Relaxed structures from a DFT study of Mo on Co's site at the prismatic ⟨a⟩ edge dislocation in Co (P63/mmc)

They can include metastable forms and reference structures, such as a clean host or a free molecule. Learned potentials proposed many of the starting structures, and made any amorphous part.

The defect in the dipole's cell (Co647Mo, net moment 1068.7 μB), relaxed in RPBE with the first 420 atoms held:
648
Lattice="34.2018 0 0 1.196 26.1624 0 0 0 8.156" pbc="T T T"
Co 30.947 1.248 0.001
Co 15.282 1.448 0.001
Co 33.582 1.363 0.001
Co 2.027 1.491 0.001
Co 4.681 1.609 0.001
Co 12.645 1.569 0.001
Co 7.336 1.68 0.001
Co 10.004 1.654 0.001
Co 27.003 3.29 0.001
Co 29.584 3.343 0.001
Co 19.279 3.416 0.001
Co 32.184 3.433 0.001
Co 0.604 3.548 0.001
Co 16.681 3.523 0.001
Co 14.055 3.643 0.001
Co 3.256 3.677 0.001
Co 5.948 3.788 0.001
Co 8.689 3.794 0.001
Co 11.393 3.764 0.001
Co 20.625 5.539 0.001
Co 23.17 5.476 0.001
Co 25.712 5.454 0
Co 28.258 5.478 0
Co 30.814 5.542 0
Co 18.069 5.632 0.001
Co 33.387 5.639 0
Co 15.489 5.74 0.001
Co 1.791 5.756 0
Co 4.462 5.893 0
Co 12.86 5.859 0.001
Co 7.307 5.96 0.001
Co 10.089 5.976 0.001
Co 24.451 7.643 0
Co 26.961 7.641 0
Co 21.945 7.691 0.001
Co 29.471 7.686 0
Co 19.448 7.778 0.001
Co 31.973 7.774 0
Co 16.964 7.889 0.001
Co 34.456 7.896 0.001
Co 14.511 8.026 0.001
Co 2.693 8.055 0.001
Co 12.108 8.194 0.001
Co 5.075 8.252 0.001
Co 7.418 8.374 0.002
Co 9.756 8.363 0.001
Co 25.699 9.824 0
Co 28.177 9.848 0
Co 20.755 9.941 0.001
Co 23.222 9.857 0
Co 30.647 9.928 0
Co 33.101 10.05 0.001
Co 18.301 10.056 0.001
Co 1.332 10.203 0.001
Co 15.864 10.191 0.001
Co 13.442 10.341 0.001
Co 3.75 10.373 0.001
Co 6.172 10.517 0.001
Co 11.025 10.488 0.001
Co 8.597 10.565 0.001
Co 31.811 12.207 0.001
Co 17.148 12.363 0.001
Co 34.24 12.359 0.001
Co 2.466 12.515 0.001
Co 14.72 12.501 0.001
Co 4.905 12.645 0.001
Co 12.286 12.629 0.001
Co 7.365 12.718 0.001
Co 9.833 12.71 0.001
Co 32.974 14.515 0.001
Co 1.202 14.665 0.001
Co 3.648 14.791 0.001
Co 13.531 14.785 0.001
Co 6.114 14.875 0.001
Co 8.594 14.902 0.001
Co 11.071 14.87 0.001
Co 34.119 16.813 0.001
Co 2.369 16.935 0.001
Co 4.845 17.024 0.001
Co 12.322 17.026 0.001
Co 7.337 17.072 0.001
Co 9.833 17.072 0.001
Co 1.031 19.062 0.001
Co 3.535 19.158 0.001
Co 6.054 19.223 0.001
Co 8.577 19.248 0.001
Co 11.097 19.229 0.001
Co 13.61 19.169 0.001
Co 2.163 21.256 0.001
Co 4.732 21.344 0.001
Co 7.291 21.399 0.001
Co 9.845 21.406 0.001
Co 12.396 21.365 0.001
Co 34.966 23.315 0.001
Co 3.377 23.429 0.001
Co 5.975 23.517 0.001
Co 11.141 23.542 0.001
Co 13.726 23.47 0.001
Co 8.561 23.56 0.001
Co 33.546 25.354 0.001
Co 1.986 25.481 0.001
Co 15.089 25.548 0.001
Co 4.62 25.599 0.001
Co 12.473 25.646 0.001
Co 7.243 25.683 0.001
Co 9.857 25.705 0.001
Co 32.291 0.679 2.04
Co 0.731 0.806 2.04
Co 3.376 0.924 2.04
Co 13.939 0.867 2.04
Co 6.025 1.021 2.04
Co 8.662 1.047 2.04
Co 11.309 0.97 2.04
Co 28.304 2.644 2.04
Co 30.901 2.732 2.04
Co 17.96 2.802 2.04
Co 33.513 2.845 2.04
Co 15.352 2.922 2.04
Co 1.942 2.969 2.04
Co 12.724 3.042 2.04
Co 4.597 3.087 2.04
Co 10.064 3.137 2.04
Co 7.308 3.195 2.04
Co 21.884 4.802 2.04
Co 24.435 4.759 2.039
Co 26.988 4.764 2.04
Co 29.547 4.817 2.04
Co 19.329 4.884 2.04
Co 32.116 4.905 2.04
Co 0.498 5.011 2.04
Co 16.766 4.986 2.04
Co 3.113 5.12 2.04
Co 14.178 5.092 2.04
Co 5.794 5.2 2.04
Co 8.76 5.176 2.04
Co 11.54 5.184 2.04
Co 23.183 6.936 2.039
Co 25.704 6.915 2.039
Co 28.227 6.94 2.039
Co 20.671 6.998 2.04
Co 30.746 7.003 2.039
Co 18.172 7.089 2.04
Co 33.251 7.098 2.04
Co 1.523 7.213 2.04
Co 15.695 7.195 2.04
Co 3.937 7.349 2.04
Co 13.263 7.314 2.04
Co 10.896 7.438 2.04
Co 6.281 7.463 2.041
Co 8.582 7.479 2.041
Co 21.96 9.141 2.04
Co 24.448 9.093 2.039
Co 26.944 9.091 2.039
Co 29.437 9.137 2.039
Co 19.489 9.227 2.04
Co 31.914 9.225 2.04
Co 17.037 9.339 2.04
Co 34.367 9.346 2.04
Co 2.593 9.495 2.04
Co 14.605 9.47 2.04
Co 12.192 9.616 2.04
Co 5.001 9.655 2.04
Co 9.791 9.741 2.04
Co 7.399 9.761 2.041
Co 30.635 11.369 2.039
Co 18.31 11.501 2.04
Co 33.081 11.494 2.04
Co 1.31 11.644 2.04
Co 15.879 11.634 2.04
Co 3.734 11.798 2.04
Co 13.454 11.774 2.04
Co 6.161 11.919 2.04
Co 11.028 11.897 2.04
Co 8.596 11.958 2.04
Co 31.818 13.644 2.04
Co 34.246 13.8 2.04
Co 14.705 13.942 2.04
Co 2.472 13.952 2.04
Co 4.911 14.076 2.04
Co 7.362 14.142 2.04
Co 9.819 14.136 2.04
Co 12.267 14.062 2.04
Co 1.183 16.109 2.04
Co 3.635 16.233 2.04
Co 13.528 16.227 2.04
Co 6.105 16.314 2.04
Co 8.584 16.34 2.04
Co 11.061 16.309 2.04
Co 2.308 18.386 2.04
Co 4.811 18.475 2.04
Co 7.321 18.523 2.04
Co 9.83 18.522 2.04
Co 12.336 18.475 2.04
Co 35.093 20.521 2.04
Co 3.465 20.619 2.04
Co 13.654 20.628 2.04
Co 6.022 20.685 2.04
Co 8.568 20.71 2.04
Co 11.11 20.689 2.04
Co 2.094 22.727 2.04
Co 4.695 22.818 2.04
Co 12.416 22.836 2.04
Co 7.276 22.873 2.04
Co 9.846 22.879 2.04
Co 34.897 24.797 2.04
Co 3.33 24.912 2.04
Co 5.953 25.005 2.04
Co 8.555 25.049 2.04
Co 11.148 25.03 2.04
Co 13.756 24.95 2.04
Co 30.947 1.248 4.079
Co 15.282 1.448 4.079
Co 33.582 1.363 4.079
Co 2.027 1.491 4.079
Co 4.681 1.609 4.079
Co 12.645 1.569 4.079
Co 7.336 1.68 4.079
Co 10.004 1.654 4.079
Co 27.003 3.29 4.079
Co 29.584 3.343 4.079
Co 19.279 3.416 4.079
Co 32.184 3.433 4.079
Co 0.604 3.548 4.078
Co 16.681 3.523 4.079
Co 14.055 3.643 4.079
Co 3.256 3.677 4.079
Co 5.948 3.788 4.079
Co 8.689 3.794 4.079
Co 11.393 3.764 4.079
Co 20.625 5.539 4.079
Co 23.17 5.476 4.079
Co 25.712 5.454 4.078
Co 28.258 5.478 4.078
Co 30.814 5.542 4.078
Co 18.069 5.632 4.079
Co 33.387 5.639 4.078
Co 15.489 5.74 4.079
Co 1.791 5.756 4.078
Co 4.462 5.893 4.078
Co 12.86 5.859 4.079
Co 7.307 5.96 4.079
Co 10.089 5.976 4.079
Co 24.451 7.643 4.078
Co 26.961 7.641 4.078
Co 21.945 7.691 4.079
Co 29.471 7.686 4.078
Co 19.448 7.778 4.079
Co 31.973 7.774 4.078
Co 16.964 7.889 4.079
Co 34.456 7.897 4.079
Co 14.511 8.026 4.079
Co 2.693 8.055 4.079
Co 12.108 8.194 4.079
Co 5.075 8.252 4.079
Co 7.418 8.374 4.08
Co 9.756 8.363 4.079
Co 25.699 9.824 4.078
Co 28.177 9.848 4.078
Co 20.755 9.941 4.079
Co 23.222 9.857 4.078
Co 30.647 9.928 4.078
Co 33.101 10.05 4.079
Co 18.301 10.056 4.079
Co 1.332 10.203 4.079
Co 15.864 10.191 4.079
Co 13.442 10.341 4.079
Co 3.75 10.373 4.079
Co 6.172 10.517 4.079
Co 11.025 10.488 4.079
Co 8.597 10.565 4.079
Co 31.811 12.207 4.079
Co 17.148 12.363 4.079
Co 34.24 12.359 4.079
Co 2.466 12.515 4.079
Co 14.72 12.501 4.079
Co 4.905 12.645 4.079
Co 12.286 12.629 4.079
Co 7.365 12.718 4.079
Co 9.833 12.71 4.079
Co 32.974 14.515 4.079
Co 1.202 14.665 4.079
Co 3.648 14.791 4.079
Co 13.531 14.785 4.079
Co 6.114 14.875 4.079
Co 8.594 14.902 4.079
Co 11.071 14.87 4.079
Co 34.119 16.813 4.079
Co 2.369 16.935 4.079
Co 4.845 17.024 4.079
Co 12.322 17.026 4.079
Co 7.337 17.072 4.079
Co 9.833 17.072 4.079
Co 1.031 19.062 4.079
Co 3.535 19.158 4.079
Co 6.054 19.223 4.079
Co 8.577 19.248 4.079
Co 11.097 19.229 4.079
Co 13.61 19.169 4.079
Co 2.163 21.256 4.079
Co 4.732 21.344 4.079
Co 7.291 21.399 4.079
Co 9.845 21.406 4.079
Co 12.396 21.365 4.079
Co 34.966 23.315 4.079
Co 3.377 23.429 4.079
Co 5.975 23.517 4.079
Co 11.141 23.542 4.079
Co 13.726 23.47 4.079
Co 8.561 23.56 4.079
Co 33.546 25.354 4.079
Co 1.986 25.481 4.079
Co 15.089 25.548 4.079
Co 4.62 25.599 4.079
Co 12.473 25.646 4.079
Co 7.243 25.683 4.079
Co 9.857 25.705 4.079
Co 32.291 0.679 6.118
Co 0.731 0.806 6.118
Co 3.376 0.924 6.118
Co 13.939 0.867 6.118
Co 6.025 1.021 6.118
Co 8.662 1.047 6.118
Co 11.309 0.97 6.118
Co 28.304 2.644 6.118
Co 30.901 2.732 6.118
Co 17.96 2.802 6.118
Co 33.513 2.845 6.118
Co 15.352 2.922 6.118
Co 1.942 2.969 6.118
Co 12.724 3.042 6.118
Co 4.597 3.087 6.118
Co 10.064 3.137 6.118
Co 7.308 3.195 6.118
Co 21.884 4.802 6.118
Co 24.435 4.759 6.117
Co 26.988 4.764 6.118
Co 29.547 4.817 6.118
Co 19.329 4.884 6.118
Co 32.116 4.905 6.118
Co 0.498 5.011 6.118
Co 16.766 4.986 6.118
Co 3.113 5.12 6.118
Co 14.178 5.092 6.118
Co 5.794 5.2 6.118
Co 8.76 5.176 6.118
Co 11.54 5.184 6.118
Co 23.183 6.936 6.117
Co 25.704 6.915 6.117
Co 28.227 6.94 6.117
Co 20.671 6.998 6.118
Co 30.746 7.003 6.117
Co 18.172 7.089 6.118
Co 33.251 7.098 6.118
Co 1.523 7.213 6.118
Co 15.695 7.195 6.118
Co 3.937 7.349 6.118
Co 13.263 7.314 6.118
Co 10.896 7.438 6.118
Co 6.281 7.463 6.119
Co 8.582 7.479 6.119
Co 21.96 9.141 6.118
Co 24.448 9.093 6.117
Co 26.944 9.091 6.117
Co 29.437 9.137 6.117
Co 19.489 9.227 6.118
Co 31.914 9.225 6.118
Co 17.037 9.339 6.118
Co 34.367 9.346 6.118
Co 2.593 9.495 6.118
Co 14.605 9.47 6.118
Co 12.192 9.616 6.118
Co 5.001 9.655 6.118
Co 9.791 9.741 6.118
Co 7.399 9.761 6.119
Co 30.635 11.369 6.117
Co 18.31 11.501 6.118
Co 33.081 11.494 6.118
Co 1.31 11.644 6.118
Co 15.879 11.634 6.118
Co 3.734 11.798 6.118
Co 13.454 11.774 6.118
Co 6.161 11.919 6.118
Co 11.028 11.897 6.118
Co 8.596 11.958 6.118
Co 31.818 13.644 6.118
Co 34.246 13.8 6.118
Co 14.705 13.942 6.118
Co 2.472 13.952 6.118
Co 4.911 14.076 6.118
Co 7.362 14.142 6.118
Co 9.819 14.136 6.118
Co 12.267 14.062 6.118
Co 1.183 16.109 6.118
Co 3.635 16.233 6.118
Co 13.528 16.227 6.118
Co 6.105 16.314 6.118
Co 8.584 16.34 6.118
Co 11.061 16.309 6.118
Co 2.308 18.386 6.118
Co 4.811 18.475 6.118
Co 7.321 18.523 6.118
Co 9.83 18.522 6.118
Co 12.336 18.475 6.118
Co 35.093 20.521 6.118
Co 3.465 20.619 6.118
Co 13.654 20.628 6.118
Co 6.022 20.685 6.118
Co 8.568 20.71 6.118
Co 11.11 20.689 6.118
Co 2.094 22.727 6.118
Co 4.695 22.818 6.118
Co 12.416 22.836 6.118
Co 7.276 22.873 6.118
Co 9.846 22.879 6.118
Co 34.897 24.797 6.118
Co 3.33 24.912 6.118
Co 5.953 25.005 6.118
Co 8.555 25.049 6.118
Co 11.148 25.03 6.118
Co 13.756 24.95 6.118
Co 23.131 1.131 0.001
Co 25.723 1.115 0.001
Co 20.531 1.207 0.001
Co 28.334 1.166 0.002
Co 17.911 1.323 0.002
Co 21.862 3.328 0.001
Co 24.432 3.285 0.001
Co 24.465 12.025 0
Co 26.922 12.02 0
Co 22.015 12.099 0.001
Co 29.372 12.087 0
Co 19.578 12.223 0.001
Co 25.687 14.2 0
Co 28.121 14.248 -0.001
Co 23.252 14.258 0.002
Co 20.826 14.387 0
Co 30.549 14.366 0.001
Co 18.402 14.533 0.001
Co 15.972 14.668 0.001
Co 24.486 16.407 0
Co 29.278 16.513 0
Co 19.672 16.695 0.002
Co 31.688 16.666 0.001
Co 17.242 16.83 0.001
Co 14.792 16.941 0.001
Co 23.366 18.697 0.035
Co 25.673 18.68 0.006
Co 27.983 18.706 0.003
Co 30.335 18.815 -0.001
Co 32.755 18.945 0.001
Co 18.58 18.974 0.001
Co 16.105 19.081 0.001
Co 22.728 20.965 0.013
Co 25.718 21 0.02
Co 28.511 20.974 0.002
Co 31.175 21.041 0
Co 20.099 21.076 0.001
Co 33.783 21.148 0.001
Co 17.512 21.184 0
Co 14.95 21.286 0.001
Co 27.028 23.018 0
Co 21.561 23.118 0.002
Co 29.703 23.088 0.002
Co 18.926 23.247 0.002
Co 32.342 23.194 0.001
Co 16.319 23.368 0.001
Co 25.621 25.111 0.001
Co 22.988 25.172 0.001
Co 28.279 25.165 0.001
Co 30.913 25.245 0.001
Co 20.346 25.296 0.001
Co 17.713 25.425 0.001
Co 21.811 0.508 2.04
Co 24.422 0.456 2.04
Co 27.041 0.488 2.04
Co 19.193 0.616 2.04
Co 29.662 0.566 2.04
Co 16.569 0.744 2.04
Co 23.137 2.62 2.04
Co 25.716 2.604 2.04
Co 20.553 2.692 2.04
Co 23.212 11.294 2.039
Co 25.69 11.261 2.039
Co 28.17 11.287 2.039
Co 20.751 11.379 2.04
Co 24.448 13.45 2.039
Co 26.918 13.444 2.039
Co 21.992 13.532 2.039
Co 29.377 13.518 2.039
Co 19.558 13.663 2.04
Co 17.132 13.805 2.04
Co 25.678 15.591 2.039
Co 28.105 15.649 2.039
Co 23.248 15.669 2.039
Co 20.831 15.818 2.04
Co 30.527 15.791 2.04
Co 18.411 15.976 2.04
Co 32.948 15.957 2.04
Co 15.978 16.112 2.04
Co 24.51 17.791 2.039
Co 26.848 17.777 2.039
Co 22.144 17.947 2.039
Co 29.192 17.919 2.04
Co 19.755 18.14 2.04
Co 31.579 18.106 2.04
Co 17.31 18.28 2.04
Co 34.025 18.262 2.04
Co 14.831 18.391 2.04
Co 24.245 20.208 2.039
Co 27.046 20.169 2.04
Co 21.414 20.29 2.039
Co 29.832 20.269 2.04
Co 18.789 20.429 2.04
Co 32.494 20.401 2.04
Co 16.209 20.538 2.04
Co 22.9 22.397 2.04
Co 25.634 22.381 2.04
Co 28.351 22.379 2.04
Co 20.23 22.52 2.04
Co 31.03 22.483 2.04
Co 17.598 22.646 2.04
Co 33.677 22.612 2.04
Co 14.999 22.754 2.04
Co 24.287 24.495 2.04
Co 26.962 24.498 2.04
Co 21.64 24.591 2.04
Co 29.61 24.559 2.04
Co 18.999 24.72 2.04
Co 32.255 24.67 2.04
Co 16.372 24.844 2.04
Co 23.365 18.696 4.044
Co 23.131 1.13 4.079
Co 25.723 1.115 4.079
Co 20.531 1.207 4.079
Co 28.334 1.166 4.078
Co 17.911 1.323 4.079
Co 21.862 3.328 4.079
Co 24.432 3.285 4.078
Co 24.465 12.025 4.078
Co 26.922 12.02 4.078
Co 22.015 12.099 4.078
Co 29.372 12.087 4.078
Co 19.577 12.223 4.079
Co 25.687 14.2 4.079
Co 28.121 14.248 4.079
Co 23.252 14.258 4.077
Co 20.826 14.387 4.08
Co 30.549 14.366 4.079
Co 18.402 14.533 4.079
Co 15.972 14.668 4.079
Co 24.486 16.407 4.078
Co 26.877 16.406 4.08
Co 22.083 16.539 4.084
Co 29.278 16.513 4.079
Co 19.672 16.695 4.078
Co 31.688 16.666 4.079
Co 17.242 16.83 4.079
Co 14.792 16.941 4.079
Co 25.673 18.68 4.072
Co 27.982 18.706 4.076
Co 21.006 18.849 4.082
Co 30.335 18.815 4.08
Co 32.755 18.945 4.079
Co 18.579 18.974 4.079
Co 16.105 19.081 4.079
Co 22.728 20.965 4.067
Co 25.719 21 4.06
Co 28.512 20.974 4.078
Co 31.175 21.041 4.08
Co 20.099 21.076 4.079
Co 33.783 21.148 4.079
Co 17.512 21.184 4.08
Co 14.949 21.286 4.079
Co 24.255 22.965 4.09
Co 27.029 23.018 4.08
Co 21.561 23.117 4.078
Co 29.703 23.089 4.078
Co 18.926 23.247 4.078
Co 32.342 23.194 4.079
Co 16.319 23.368 4.079
Co 25.621 25.111 4.078
Co 22.989 25.172 4.079
Co 28.279 25.165 4.079
Co 30.913 25.245 4.079
Co 20.346 25.296 4.079
Co 17.713 25.425 4.079
Co 21.812 0.511 6.118
Co 24.422 0.46 6.118
Co 27.044 0.493 6.118
Co 19.191 0.62 6.118
Co 29.663 0.567 6.118
Co 16.568 0.744 6.118
Co 23.137 2.622 6.118
Co 25.716 2.606 6.118
Co 20.553 2.694 6.118
Co 23.211 11.293 6.117
Co 25.69 11.261 6.117
Co 28.17 11.287 6.117
Co 20.75 11.379 6.118
Co 24.448 13.449 6.117
Co 26.92 13.443 6.117
Co 21.991 13.53 6.117
Co 29.377 13.519 6.117
Co 19.558 13.663 6.118
Co 17.132 13.805 6.118
Co 25.679 15.588 6.117
Co 23.243 15.66 6.117
Co 28.104 15.654 6.117
Co 20.828 15.822 6.118
Co 30.526 15.792 6.118
Co 18.411 15.976 6.118
Co 32.947 15.957 6.118
Co 15.978 16.112 6.118
Co 24.493 17.756 6.117
Co 26.831 17.791 6.117
Co 29.183 17.922 6.118
Co 22.155 17.97 6.117
Co 19.758 18.14 6.118
Co 31.576 18.106 6.118
Co 17.311 18.28 6.118
Co 34.023 18.262 6.118
Co 14.831 18.391 6.118
Mo 24.259 20.213 6.118
Co 27.072 20.184 6.118
Co 21.4 20.308 6.117
Co 29.835 20.272 6.118
Co 18.787 20.43 6.118
Co 32.496 20.401 6.118
Co 16.207 20.538 6.118
Co 22.871 22.42 6.118
Co 25.669 22.393 6.118
Co 28.361 22.39 6.118
Co 20.22 22.531 6.118
Co 31.031 22.484 6.118
Co 17.597 22.647 6.118
Co 33.677 22.612 6.118
Co 14.999 22.754 6.118
Co 24.29 24.502 6.118
Co 26.972 24.512 6.118
Co 21.632 24.604 6.118
Co 29.613 24.563 6.118
Co 18.996 24.723 6.118
Co 32.256 24.671 6.118
Co 16.371 24.845 6.118
Co 24.255 22.965 8.146
Co 26.877 16.406 8.154
Co 22.083 16.539 8.151
Co 21.006 18.849 8.154
